Relaxed structures from a DFT study of Mg on In's site in In3AlAs4 (P-43m)

They can include metastable forms and reference structures, such as a clean host or a free molecule. Learned potentials proposed many of the starting structures, and made any amorphous part.

A periodic cell (Al6As24In17Mg, charge -1), relaxed in r2SCAN+rVV10:
48
Lattice="-5.9727 -5.9727 5.9727 -5.9727 5.9727 5.9727 -5.9727 0 -11.9455" pbc="T T T"
As -7.395 -1.425 -10.518
In -8.922 0.016 -8.92
As -10.509 -1.426 -7.397
As -7.336 1.452 -7.429
In -8.991 -3.03 -5.953
Al -6.012 -0.007 -5.971
In -8.926 2.943 -5.99
As -4.546 1.424 -4.551
As -10.581 -4.52 -4.512
As -13.313 -1.453 -4.526
As -7.429 -1.445 -4.532
As -10.512 1.429 -4.545
Mg -11.944 -2.975 -2.983
In -5.987 -2.984 -2.974
In -14.894 -0.021 -3.021
In -8.988 -0.019 -2.957
In -2.986 0.007 -2.99
In -11.943 2.984 -2.983
As -16.454 -1.44 -1.44
As -10.571 -1.446 -1.448
As -4.541 -1.428 -1.425
As -13.376 1.429 -1.427
As -7.399 1.427 -1.432
As -10.515 4.552 -1.427
In -8.992 -2.952 -0.02
Al -17.877 -0.007 -0.001
Al -11.922 0 -0.004
Al -5.964 0.01 0.011
In -8.962 2.986 -0.006
As -13.376 -1.426 1.424
As -7.399 -1.433 1.43
As -10.516 1.442 1.446
As -4.511 1.427 1.431
As -7.4 4.544 1.426
In -14.96 0.018 2.945
In -11.95 -2.985 2.977
In -5.968 -2.985 2.996
In -8.955 0.003 2.989
In -5.948 2.993 2.974
As -7.397 -4.553 4.548
As -10.516 -1.433 4.543
As -13.403 1.429 4.543
As -7.394 1.446 4.528
In -8.924 -2.956 5.99
Al -11.952 0.009 5.963
Al -5.994 -0.002 5.976
In -8.953 2.985 5.98
As -10.516 1.426 7.406

A periodic cell (Al6As24In17Mg, charge +1), relaxed in r2SCAN+rVV10:
48
Lattice="-5.9727 -5.9727 5.9727 -5.9727 5.9727 5.9727 -5.9727 0 -11.9455" pbc="T T T"
In -8.893 -0.077 -8.99
As -6.864 1.267 -7.925
Al -5.801 -0.062 -6.095
In -8.874 -2.824 -6.013
In -9.072 3.171 -5.906
As -7.353 -1.316 -4.554
As -10.467 1.401 -4.581
As -4.514 1.423 -4.577
As -11.043 -4.696 -4.032
In -5.973 -2.931 -2.982
Mg -11.955 -2.473 -2.974
In -2.984 -0.003 -2.988
In -11.948 2.941 -2.982
In -8.905 0.063 -2.931
As -4.536 -1.411 -1.418
As -10.449 -1.312 -1.361
As -13.432 1.405 -1.38
As -7.3 1.425 -1.399
As -10.407 4.345 -1.398
In -8.946 -2.981 -0.026
Al -11.889 0.065 0.033
Al -0.172 -0.057 0.12
Al -5.928 -0.015 0.054
In -8.872 2.869 0.079
As -13.325 -1.412 1.424
As -7.397 -1.445 1.434
As -7.407 4.556 1.419
As -4.513 1.43 1.494
As -10.516 1.45 1.508
In -11.908 -3.007 2.975
In -6.007 -3.003 2.999
In -14.993 -0.072 3.016
In -8.96 -0.043 2.985
In -5.969 3.035 2.98
As -10.523 -1.443 4.54
As -13.403 1.436 4.479
As -7.401 1.448 4.465
As -7.432 -4.545 4.576
As -4.588 -1.414 4.559
Al -11.993 -0.013 5.922
Al -6.032 0.063 5.944
In -9.045 2.869 5.89
In -8.976 -2.98 5.998
As -7.47 -1.317 7.339
As -10.617 1.428 7.371
As -7.507 4.342 7.369
In -9.011 0.067 8.903
As -10.575 -1.308 10.521

A periodic cell (Al12As48In35Mg, charge -1), relaxed in r2SCAN+rVV10:
96
Lattice="5.9727 11.9455 5.9727 5.9727 5.9727 -11.9455 -5.9727 11.9455 -5.9727" pbc="T T T"
As 1.377 19.366 -16.474
In 2.985 11.95 -14.928
In 0.001 14.946 -14.932
As 1.429 16.501 -13.371
As 4.519 19.348 -13.377
In 2.979 14.934 -11.953
Al -0.029 17.921 -11.95
Al 5.957 17.923 -11.953
In 2.955 20.938 -11.969
In 3.019 8.993 -11.924
Al 0.004 11.947 -11.947
Al 5.943 11.938 -11.94
Al 5.971 23.894 -11.944
As 4.597 10.497 -10.497
As 1.431 13.371 -10.515
As -1.426 16.48 -10.504
As 4.542 16.489 -10.518
As 1.427 19.344 -10.525
As 7.393 19.343 -10.519
As 4.544 22.46 -10.521
In 0.022 8.96 -8.958
Mg 5.975 8.957 -8.959
In -2.98 11.945 -8.958
In 3.018 11.925 -8.995
In 0.002 14.922 -8.955
In 5.971 14.924 -8.96
In 2.981 17.923 -8.963
In 8.96 17.924 -8.955
In 5.971 20.908 -8.958
In 2.989 23.895 -8.962
In 3.019 5.996 -8.926
In 8.927 11.925 -8.927
As 4.598 7.421 -7.42
As 1.455 10.516 -7.402
As 7.349 10.499 -7.42
As -1.424 13.371 -7.396
As 4.545 13.366 -7.399
As 1.427 16.49 -7.399
As 7.4 16.488 -7.402
As 4.547 19.343 -7.399
As 10.517 19.342 -7.393
As 1.426 22.462 -7.405
As 7.402 22.459 -7.399
As 4.547 25.323 -7.402
In 2.987 2.989 -5.97
Al 0.003 5.972 -5.967
In 3.018 8.923 -5.995
In -2.981 8.962 -5.975
Al -5.941 11.948 -5.97
Al 0.012 11.934 -5.982
Al 6.002 11.94 -5.977
In -3.014 14.895 -5.954
In 2.99 14.928 -5.978
In 8.966 14.935 -5.967
Al -0.014 17.907 -5.971
Al 5.986 17.923 -5.965
In 2.987 20.905 -5.973
As 4.544 10.521 -4.554
As 1.425 19.339 -4.552
As 1.429 7.406 -4.544
As -1.425 10.524 -4.548
As 1.425 13.376 -4.545
As 7.399 13.387 -4.534
As -1.453 16.489 -4.545
As 4.546 16.493 -4.547
As 10.519 16.501 -4.549
As 7.425 19.348 -4.544
As 4.551 22.46 -4.544
In 0 2.987 -2.974
In 2.979 5.967 -2.986
In -0.002 8.966 -2.994
In 5.969 8.957 -2.998
In 2.987 11.942 -2.993
In -3.017 11.968 -3.024
In -0.02 14.93 -2.991
In 5.973 14.941 -2.977
In 2.986 17.92 -2.985
In -0.004 20.897 -2.994
As 1.428 4.547 -1.418
As -1.426 7.413 -1.437
As 4.541 7.402 -1.43
As 1.424 10.522 -1.428
As 4.541 13.373 -1.428
As 1.421 16.488 -1.432
As 7.404 16.496 -1.426
As -1.431 19.345 -1.432
As 4.55 19.347 -1.43
As 1.429 22.45 -1.443
In 2.977 8.955 0.001
Al 5.974 11.944 0.001
In 2.982 14.932 0.002
As 1.425 7.393 1.426
As 4.54 10.517 1.424
As 7.4 13.374 1.431
As 4.543 16.489 1.431
As 1.428 19.351 1.428

A periodic cell (Al6As24In17Mg, charge -1), relaxed in HSE06:
48
Lattice="-5.9727 -5.9727 5.9727 -5.9727 5.9727 5.9727 -5.9727 0 -11.9455" pbc="T T T"
In -8.926 0.008 -8.925
As -10.51 -1.428 -7.399
As -7.351 1.443 -7.424
In -8.988 -3.026 -5.955
Al -6.009 -0.005 -5.969
In -8.928 2.947 -5.992
As -10.565 -4.527 -4.519
As -13.325 -1.446 -4.533
As -7.426 -1.444 -4.53
As -10.509 1.433 -4.541
As -4.543 1.425 -4.543
Mg -11.944 -2.979 -2.984
In -5.99 -2.982 -2.972
In -14.896 -0.022 -3.018
In -8.988 -0.021 -2.957
In -2.984 0.005 -2.987
In -11.942 2.985 -2.985
As -16.46 -1.441 -1.442
As -10.561 -1.443 -1.441
As -4.541 -1.428 -1.426
As -13.377 1.433 -1.43
As -7.399 1.43 -1.435
As -10.516 4.545 -1.424
In -8.99 -2.956 -0.017
Al -17.879 -0.004 -0.002
Al -11.924 0 -0.003
Al -5.966 0.011 0.011
In -8.96 2.984 -0.005
As -13.378 -1.43 1.427
As -7.401 -1.434 1.432
As -10.518 1.447 1.447
As -4.511 1.43 1.432
As -7.4 4.542 1.427
In -11.945 -2.982 2.979
In -5.966 -2.984 2.994
In -14.961 0.009 2.95
In -8.956 0.004 2.986
In -5.949 2.991 2.973
As -7.398 -4.548 4.543
As -10.512 -1.43 4.543
As -13.403 1.43 4.542
As -7.396 1.446 4.526
In -8.926 -2.957 5.988
Al -11.951 0.011 5.965
Al -5.99 0.001 5.977
In -8.953 2.985 5.976
As -10.512 1.43 7.406
As -7.397 4.544 7.398

A periodic cell (Al6As24In17Mg, net moment 1 μB), relaxed in HSE06:
48
Lattice="-5.9727 -5.9727 5.9727 -5.9727 5.9727 5.9727 -5.9727 0 -11.9455" pbc="T T T"
In -8.912 -0.001 -8.926
As -7.339 1.441 -7.423
In -8.985 -3.034 -5.965
Al -5.997 -0.012 -5.973
In -8.916 2.939 -5.992
As -10.562 -4.53 -4.531
As -13.327 -1.42 -4.545
As -7.421 -1.447 -4.544
As -10.503 1.435 -4.548
As -4.541 1.417 -4.542
Mg -11.936 -2.993 -2.99
In -5.986 -2.993 -2.977
In -14.899 -0.018 -3.006
In -8.973 -0.016 -2.978
In -2.979 -0.006 -2.99
In -11.936 2.981 -2.99
As -16.452 -1.446 -1.436
As -10.547 -1.417 -1.437
As -4.541 -1.431 -1.433
As -13.369 1.435 -1.434
As -7.395 1.429 -1.434
As -10.509 4.544 -1.428
In -8.989 -2.988 -0.022
Al -17.878 -0.013 -0.007
Al -11.93 0.007 0.004
Al -5.961 0 0.004
In -8.954 2.978 -0.008
As -13.366 -1.432 1.43
As -7.405 -1.433 1.422
As -10.51 1.445 1.443
As -4.509 1.421 1.432
As -7.391 4.539 1.427
In -14.962 -0.001 2.943
In -11.934 -2.993 2.983
In -5.965 -2.995 2.982
In -8.95 0.003 2.984
In -5.942 2.981 2.968
As -7.387 -4.556 4.535
As -10.5 -1.429 4.546
As -4.535 -1.432 4.536
As -13.394 1.422 4.532
As -7.389 1.446 4.524
In -8.915 -2.99 5.984
Al -11.947 0.001 5.965
Al -5.97 0.007 5.961
In -8.949 2.978 5.971
As -10.506 1.428 7.398
As -7.392 4.542 7.393

A periodic cell (Al6As24In17Mg, charge +1), relaxed in HSE06:
48
Lattice="-5.9727 -5.9727 5.9727 -5.9727 5.9727 5.9727 -5.9727 0 -11.9455" pbc="T T T"
As -6.832 1.221 -7.976
In -8.786 -2.736 -6.109
Al -5.794 -0.06 -6.098
In -9.174 3.268 -5.798
As -10.477 1.399 -4.558
As -4.511 1.427 -4.58
As -7.33 -1.315 -4.536
As -11.063 -4.752 -3.991
In -5.969 -2.962 -2.978
Mg -11.941 -2.498 -2.988
In -2.985 0.003 -2.987
In -11.951 2.941 -2.979
In -8.905 0.052 -2.929
As -4.538 -1.423 -1.434
As -10.45 -1.321 -1.365
As -13.427 1.401 -1.399
As -7.31 1.425 -1.41
As -10.405 4.331 -1.392
In -8.946 -2.966 -0.014
Al -5.929 -0.015 0.04
Al -11.888 0.063 0.028
Al -0.18 -0.059 0.119
In -8.869 2.871 0.076
As -13.329 -1.394 1.445
As -7.391 -1.443 1.443
As -7.407 4.546 1.434
As -10.506 1.443 1.503
As -4.508 1.436 1.47
In -2.923 -0.065 2.919
In -11.907 -3.013 2.975
In -6.007 -3.007 3.002
In -8.96 -0.045 2.986
In -5.975 3.005 2.974
In -14.984 -0.065 3.056
As -10.528 -1.441 4.532
As -4.584 -1.391 4.538
As -13.407 1.442 4.504
As -7.414 1.444 4.469
As -7.436 -4.542 4.578
Al -11.991 -0.013 5.937
Al -6.035 0.065 5.947
In -9.05 2.873 5.895
In -8.975 -2.965 5.987
As -7.468 -1.324 7.34
As -10.607 1.428 7.385
As -7.509 4.33 7.365
In -9.009 0.054 8.903
As -10.6 -1.309 10.499

A periodic cell (Al6As24In17Mg, charge -1), relaxed in DD-RSH-CAM:
48
Lattice="-5.9727 -5.9727 5.9727 -5.9727 5.9727 5.9727 -5.9727 0 -11.9455" pbc="T T T"
As -7.395 -1.425 -10.518
In -8.922 0.016 -8.92
As -10.509 -1.426 -7.397
As -7.336 1.452 -7.429
In -8.991 -3.03 -5.953
Al -6.012 -0.007 -5.971
In -8.926 2.943 -5.99
As -4.546 1.424 -4.551
As -10.581 -4.52 -4.512
As -13.313 -1.453 -4.526
As -7.429 -1.445 -4.532
As -10.512 1.429 -4.545
Mg -11.944 -2.975 -2.983
In -5.987 -2.984 -2.974
In -14.894 -0.021 -3.021
In -8.988 -0.019 -2.957
In -2.986 0.007 -2.99
In -11.943 2.984 -2.983
As -16.454 -1.44 -1.44
As -10.571 -1.446 -1.448
As -4.541 -1.428 -1.425
As -13.376 1.429 -1.427
As -7.399 1.427 -1.432
As -10.515 4.552 -1.427
In -8.992 -2.952 -0.02
Al -17.877 -0.007 -0.001
Al -11.922 0 -0.004
Al -5.964 0.01 0.011
In -8.962 2.986 -0.006
As -13.376 -1.426 1.424
As -7.399 -1.433 1.43
As -10.516 1.442 1.446
As -4.511 1.427 1.431
As -7.4 4.544 1.426
In -14.96 0.018 2.945
In -11.95 -2.985 2.977
In -5.968 -2.985 2.996
In -8.955 0.003 2.989
In -5.948 2.993 2.974
As -7.397 -4.553 4.548
As -10.516 -1.433 4.543
As -13.403 1.429 4.543
As -7.394 1.446 4.528
In -8.924 -2.956 5.99
Al -11.952 0.009 5.963
Al -5.994 -0.002 5.976
In -8.953 2.985 5.98
As -10.516 1.426 7.406

A periodic cell (Al6As24In17Mg, net moment 1 μB), relaxed in DD-RSH-CAM:
48
Lattice="-5.9727 -5.9727 5.9727 -5.9727 5.9727 5.9727 -5.9727 0 -11.9455" pbc="T T T"
In -8.906 0.005 -8.921
As -10.506 -1.43 -7.409
As -7.323 1.453 -7.431
In -8.987 -3.033 -5.96
Al -5.999 -0.012 -5.976
In -8.915 2.936 -5.994
As -10.505 1.432 -4.551
As -4.544 1.417 -4.551
As -10.576 -4.523 -4.525
As -13.315 -1.43 -4.545
As -7.42 -1.445 -4.543
Mg -11.934 -2.982 -2.992
In -5.987 -2.997 -2.977
In -14.892 -0.023 -3.012
In -8.975 -0.017 -2.975
In -2.984 -0.002 -2.99
In -11.939 2.979 -2.989
In -5.963 2.979 -2.992
As -16.45 -1.445 -1.439
As -10.558 -1.425 -1.444
As -4.543 -1.431 -1.431
As -13.371 1.432 -1.429
As -7.393 1.427 -1.433
As -10.509 4.548 -1.429
In -8.992 -2.978 -0.025
Al -17.874 -0.014 -0.007
Al -11.926 0.005 0.002
Al -5.962 -0.001 0.006
In -8.954 2.978 -0.007
As -13.367 -1.43 1.426
As -7.403 -1.433 1.423
As -10.511 1.442 1.442
As -4.505 1.416 1.43
As -7.39 4.542 1.428
In -14.964 0.004 2.94
In -5.968 -2.996 2.986
In -8.95 0.001 2.987
In -5.94 2.978 2.966
As -7.387 -4.56 4.541
As -10.502 -1.433 4.547
As -13.399 1.42 4.536
As -7.388 1.446 4.525
In -8.913 -2.986 5.988
Al -11.946 -0.001 5.962
Al -5.972 0.004 5.96
In -8.952 2.976 5.976
As -10.51 1.422 7.402
As -7.391 4.547 7.392

A periodic cell (Al6As24In17Mg, charge +1), relaxed in DD-RSH-CAM:
48
Lattice="-5.9727 -5.9727 5.9727 -5.9727 5.9727 5.9727 -5.9727 0 -11.9455" pbc="T T T"
In -8.897 -0.074 -8.993
As -6.859 1.264 -7.937
Al -5.804 -0.06 -6.101
In -8.868 -2.815 -6.014
In -9.081 3.183 -5.902
As -7.348 -1.311 -4.554
As -10.464 1.401 -4.583
As -4.523 1.42 -4.581
As -11.047 -4.702 -4.021
In -5.976 -2.938 -2.984
Mg -11.952 -2.473 -2.977
In -2.985 0.006 -2.987
In -11.948 2.934 -2.982
In -8.907 0.058 -2.931
As -4.538 -1.413 -1.425
As -10.453 -1.316 -1.359
As -13.436 1.405 -1.377
As -7.3 1.421 -1.403
As -10.41 4.345 -1.4
In -8.948 -2.981 -0.023
Al -5.925 -0.014 0.049
Al -11.892 0.066 0.03
Al -0.169 -0.056 0.125
In -8.871 2.87 0.075
As -13.324 -1.409 1.421
As -7.393 -1.442 1.431
As -7.407 4.556 1.426
As -10.515 1.447 1.504
As -4.512 1.43 1.488
In -11.908 -3.007 2.975
In -6.006 -3.001 3
In -14.988 -0.07 3.02
In -8.96 -0.044 2.985
In -5.967 3.029 2.982
As -10.526 -1.439 4.543
As -13.403 1.435 4.485
As -7.403 1.445 4.469
As -7.423 -4.548 4.58
As -4.588 -1.41 4.563
Al -11.996 -0.013 5.927
Al -6.031 0.065 5.946
In -9.046 2.871 5.895
In -8.974 -2.979 5.994
As -7.466 -1.32 7.336
As -10.618 1.424 7.376
As -7.504 4.342 7.371
In -9.008 0.062 8.904
As -10.581 -1.303 10.518
